Relaxed surfaces of HfSn3O8 (P2/m)

Miller indices refer to the conventional cell with roughly a = 9.6 Å, b = 3.2 Å, c = 4.8 Å, beta = 90.3°. A slab's termination, or an adsorbate's site, needn't be the most stable one. Unless it was free, the lattice is the bulk crystal's, which may come from another functional.

A (20-1) slab (4 Hf, 32 O and 12 Sn atoms), relaxed in r2SCAN:
48
Lattice="3.2017 0 0 0 13.5596 0 0 0 27.7826" pbc="T T F"
O 1.601 0.006 7.446
O 1.601 6.774 7.416
Hf 0 -0.001 8.574
Sn 0 6.777 8.581
O 0 2.144 8.692
O 0 4.653 8.708
O 0 8.901 8.695
O 0 11.413 8.673
Sn 1.601 3.402 8.999
Sn 1.601 10.153 8.984
O 1.601 6.775 10.032
O 1.601 0.001 10.075
O 1.601 3.382 10.985
O 1.601 10.176 10.968
Sn 1.601 0.018 12.077
Sn 1.601 6.762 12.054
O 0 1.343 12.21
O 0 5.438 12.17
O 0 8.091 12.156
O 0 12.244 12.197
Sn 0 3.386 12.339
Hf 0 10.177 12.348
O 1.601 3.407 13.608
O 1.601 10.155 13.625
O 1.601 6.792 14.158
O 1.601 13.54 14.175
Sn 0 0.001 15.443
Hf 0 6.77 15.435
O 0 2.044 15.573
O 0 4.703 15.585
O 0 8.856 15.626
O 0 11.509 15.612
Sn 1.601 3.369 15.706
Sn 1.601 10.184 15.728
O 1.601 0.004 16.798
O 1.601 6.77 16.815
O 1.601 3.386 17.707
O 1.601 10.172 17.75
Sn 1.601 6.793 18.798
Sn 1.601 13.544 18.784
O 0 1.243 19.09
O 0 5.533 19.11
O 0 8.046 19.088
O 0 12.293 19.075
Hf 0 3.388 19.209
Sn 0 10.17 19.201
O 1.601 3.381 20.336
O 1.601 10.173 20.366

A (100) slab (2 Hf, 16 O and 6 Sn atoms), relaxed in r2SCAN with the first 14 atoms held:
24
Lattice="3.2017 0 0 0 4.7859 0 0 0 33.6244" pbc="T T F"
O 1.601 3.884 11.777
O 0 1.51 12.324
Sn 1.601 2.444 13.253
O 0 3.372 14.181
O 1.601 0.973 14.694
Sn 0 0.053 15.625
O 1.601 3.92 16.556
O 0 1.52 17.069
Sn 1.601 2.448 17.996
O 0 3.382 18.926
O 1.601 1.008 19.472
Hf 0 0.071 20.409
O 1.601 3.92 21.346
O 0 1.546 21.892
O 0 1.731 7.364
Sn 1.601 2.34 8.397
O 0 3.451 9.283
O 1.601 0.998 9.923
Hf 0 0.028 10.84
Sn 1.601 2.481 22.821
O 0 3.45 23.721
O 1.601 1.131 24.349
Sn 0 0.025 25.22
O 1.601 4.221 26.259

A (201) slab (3 Hf, 24 O and 9 Sn atoms), relaxed in r2SCAN:
36
Lattice="3.2017 0 0 0 13.5094 0 0 0 24.443" pbc="T T F"
O 0 3.35 7.541
O 0 10.166 7.484
O 1.601 1.252 8.69
Sn 1.601 3.382 8.707
O 1.601 5.493 8.723
O 1.601 8.013 8.7
Sn 1.601 10.128 8.655
O 1.601 12.261 8.682
Sn 0 0 8.892
Hf 0 6.757 8.962
O 0 10.134 10.137
O 0 3.366 10.173
O 0 0.005 10.896
O 0 6.756 10.923
Sn 1.601 0.011 12.181
O 1.601 2.033 12.236
Sn 0 3.38 12.221
O 1.601 4.727 12.207
O 1.601 8.779 12.215
Hf 0 10.135 12.221
O 1.601 11.491 12.228
Sn 1.601 6.75 12.262
O 0 0.005 13.52
O 0 6.755 13.547
O 0 3.394 14.27
O 0 10.136 14.306
Hf 0 0.004 15.481
Sn 0 6.76 15.551
O 1.601 1.268 15.72
Sn 1.601 3.378 15.736
O 1.601 12.257 15.742
O 1.601 5.509 15.753
O 1.601 8.009 15.761
Sn 1.601 10.142 15.787
O 0 3.41 16.902
O 0 10.104 16.959
